Relaxed crystal structures

Li2Mg3SnS6 (C2/m), relaxed in r2SCAN:
{"group": "C2/m", "cell": {"a": 6.43, "b": 11.109, "c": 6.389, "beta": 109.98}, "sites": [["Sn", "2a", 0, 0, 0], ["Li", "4g", 0, 0.3326, 0], ["Mg", "2d", 0, 0.5, 0.5], ["Mg", "4h", 0, 0.1603, 0.5], ["S", "4i", 0.7584, 0, 0.2412], ["S", "8j", 0.245, 0.1609, 0.2593]]}

LiMg2InS4 (P2/m), relaxed in r2SCAN:
{"group": "P2/m", "cell": {"a": 6.393, "b": 3.73, "c": 6.373, "beta": 108.19}, "sites": [["In", "1a", 0, 0, 0], ["Li", "1e", 0.5, 0.5, 0], ["Mg", "1f", 0, 0.5, 0.5], ["Mg", "1g", 0.5, 0, 0.5], ["S", "2m", 0.7614, 0, 0.2543], ["S", "2n", 0.2558, 0.5, 0.2571]]}

NaMg6InS8 (Fm-3m), relaxed in r2SCAN:
{"group": "Fm-3m", "cell": {"a": 10.536}, "sites": [["In", "4a", 0, 0, 0], ["Na", "4b", 0.5, 0.5, 0.5], ["Mg", "24d", 0, 0.25, 0.25], ["S", "8c", 0.25, 0.25, 0.25], ["S", "24e", 0.2451, 0, 0]]}

NaTlMg6S8 (Fm-3m), relaxed in r2SCAN:
{"group": "Fm-3m", "cell": {"a": 10.591}, "sites": [["Tl", "4a", 0, 0, 0], ["Na", "4b", 0.5, 0.5, 0.5], ["Mg", "24d", 0, 0.25, 0.25], ["S", "8c", 0.25, 0.25, 0.25], ["S", "24e", 0.2486, 0, 0]]}

Li2PbMg3O6 (C2/m), relaxed in r2SCAN:
{"group": "C2/m", "cell": {"a": 5.241, "b": 9.077, "c": 5.281, "beta": 109.13}, "sites": [["Pb", "2a", 0, 0, 0], ["Li", "4g", 0, 0.3353, 0], ["Mg", "2d", 0, 0.5, 0.5], ["Mg", "4h", 0, 0.172, 0.5], ["O", "4i", 0.7599, 0, 0.2627], ["O", "8j", 0.2539, 0.1643, 0.2677]]}

LiTlMg6O8 (Fm-3m), relaxed in r2SCAN:
{"group": "Fm-3m", "cell": {"a": 8.579}, "sites": [["Tl", "4a", 0, 0, 0], ["Li", "4b", 0.5, 0.5, 0.5], ["Mg", "24d", 0, 0.25, 0.25], ["O", "8c", 0.25, 0.25, 0.25], ["O", "24e", 0.2575, 0, 0]]}

LiTlMg4Zn2O8 (I4/mmm), relaxed in r2SCAN:
{"group": "I4/mmm", "cell": {"a": 6.086, "c": 8.616}, "sites": [["Tl", "2a", 0, 0, 0], ["Li", "2b", 0, 0, 0.5], ["Zn", "4c", 0, 0.5, 0], ["Mg", "8f", 0.25, 0.25, 0.25], ["O", "4d", 0, 0.5, 0.25], ["O", "4e", 0, 0, 0.2564], ["O", "8h", 0.2577, 0.2577, 0]]}

LiMg6InO8 (Fm-3m), relaxed in r2SCANh:
{"group": "Fm-3m", "cell": {"a": 8.498}, "sites": [["In", "4a", 0, 0, 0], ["Li", "4b", 0.5, 0.5, 0.5], ["Mg", "24d", 0, 0.25, 0.25], ["O", "8c", 0.25, 0.25, 0.25], ["O", "24e", 0.2508, 0, 0]]}

NaMg6GaS8 (Fm-3m), relaxed in r2SCANh:
{"group": "Fm-3m", "cell": {"a": 10.425}, "sites": [["Ga", "4a", 0, 0, 0], ["Na", "4b", 0.5, 0.5, 0.5], ["Mg", "24d", 0, 0.25, 0.25], ["S", "8c", 0.25, 0.25, 0.25], ["S", "24e", 0.2365, 0, 0]]}

NaTlMg6Se2S6 (Fm-3m), relaxed in r2SCAN:
{"group": "Fm-3m", "cell": {"a": 10.728}, "sites": [["Tl", "4a", 0, 0, 0], ["Na", "4b", 0.5, 0.5, 0.5], ["Mg", "24d", 0, 0.25, 0.25], ["Se", "8c", 0.25, 0.25, 0.25], ["S", "24e", 0.2477, 0, 0]]}

NaMg6GaO8 (Fm-3m), relaxed in r2SCANh:
{"group": "Fm-3m", "cell": {"a": 8.444}, "sites": [["Ga", "4a", 0, 0, 0], ["Na", "4b", 0.5, 0.5, 0.5], ["Mg", "24d", 0, 0.25, 0.25], ["O", "8c", 0.25, 0.25, 0.25], ["O", "24e", 0.2357, 0, 0]]}

NaMg6InO8 (Fm-3m), relaxed in r2SCANh:
{"group": "Fm-3m", "cell": {"a": 8.611}, "sites": [["In", "4a", 0, 0, 0], ["Na", "4b", 0.5, 0.5, 0.5], ["Mg", "24d", 0, 0.25, 0.25], ["O", "8c", 0.25, 0.25, 0.25], ["O", "24e", 0.2457, 0, 0]]}

NaMg5CdInO8 (Immm), relaxed in r2SCANh:
{"group": "Immm", "cell": {"a": 6.219, "b": 6.155, "c": 8.758}, "sites": [["In", "2a", 0, 0, 0], ["Na", "2c", 0.5, 0.5, 0], ["Cd", "2b", 0, 0.5, 0.5], ["Mg", "2d", 0.5, 0, 0.5], ["Mg", "8k", 0.25, 0.25, 0.25], ["O", "4i", 0, 0, 0.2445], ["O", "4j", 0.5, 0, 0.2595], ["O", "8n", 0.2333, 0.2545, 0]]}

NaMg5CdInO8 (Immm), relaxed in r2SCAN:
{"group": "Immm", "cell": {"a": 6.23, "b": 6.165, "c": 8.769}, "sites": [["In", "2a", 0, 0, 0], ["Na", "2c", 0.5, 0.5, 0], ["Cd", "2b", 0, 0.5, 0.5], ["Mg", "2d", 0.5, 0, 0.5], ["Mg", "8k", 0.25, 0.25, 0.25], ["O", "4i", 0, 0, 0.245], ["O", "4j", 0.5, 0, 0.2598], ["O", "8n", 0.2333, 0.2551, 0]]}

NaMg5CdInO8 (P-1), relaxed in r2SCAN:
{"group": "P-1", "cell": {"a": 6.149, "b": 6.194, "c": 6.207, "alpha": 59.56, "beta": 60.07, "gamma": 59.7}, "sites": [["In", "1a", 0, 0, 0], ["Na", "1d", 0.5, 0, 0], ["Cd", "1c", 0, 0.5, 0], ["Mg", "1e", 0.5, 0.5, 0], ["Mg", "1b", 0, 0, 0.5], ["Mg", "1f", 0.5, 0, 0.5], ["Mg", "1g", 0, 0.5, 0.5], ["Mg", "1h", 0.5, 0.5, 0.5], ["O", "2i", 0.2471, 0.253, 0.2707], ["O", "2i", 0.7346, 0.242, 0.2658], ["O", "2i", 0.2426, 0.7378, 0.262], ["O", "2i", 0.7484, 0.7489, 0.2739]]}

NaMg5CdInO8 (Pm), relaxed in r2SCAN:
{"group": "Pm", "cell": {"a": 5.913, "b": 6.694, "c": 5.315, "beta": 90.47}, "sites": [["In", "1a", 0.167, 0, 0], ["Na", "1a", 0.8266, 0, 0.4889], ["Cd", "1b", 0.8344, 0.5, 0.491], ["Mg", "1b", 0.1697, 0.5, 0.0001], ["Mg", "2c", 0.6663, 0.2541, 0.0024], ["Mg", "2c", 0.3375, 0.2545, 0.4917], ["O", "1a", 0.1948, 0, 0.3886], ["O", "1a", 0.8267, 0, 0.917], ["O", "1b", 0.8424, 0.5, 0.9138], ["O", "1b", 0.1875, 0.5, 0.3709], ["O", "2c", 0.6346, 0.2554, 0.3609], ["O", "2c", 0.3364, 0.257, 0.8718]]}

NaMg5CdInO8 (P1), relaxed in r2SCAN:
{"group": "P1", "cell": {"a": 5.32, "b": 5.362, "c": 6.205, "alpha": 73.02, "beta": 89.93, "gamma": 80.46}, "sites": [["Na", "1a", 0, 0, 0], ["Mg", "1a", 0.0001, 0.002, 0.4913], ["Mg", "1a", 0.24, 0.4993, 0.8737], ["Mg", "1a", 0.2428, 0.5065, 0.3692], ["Mg", "1a", 0.7584, 0.5009, 0.1246], ["Mg", "1a", 0.7597, 0.4976, 0.6217], ["Cd", "1a", 0.4997, 0.0042, 0.2421], ["In", "1a", 0.4999, 0.998, 0.7493], ["O", "1a", 0.1124, 0.2776, 0.1902], ["O", "1a", 0.1324, 0.2581, 0.6689], ["O", "1a", 0.358, 0.745, 0.5696], ["O", "1a", 0.3936, 0.7175, 0.0591], ["O", "1a", 0.6082, 0.2767, 0.9124], ["O", "1a", 0.6372, 0.2637, 0.4421], ["O", "1a", 0.8703, 0.7358, 0.8001], ["O", "1a", 0.884, 0.7343, 0.331]]}
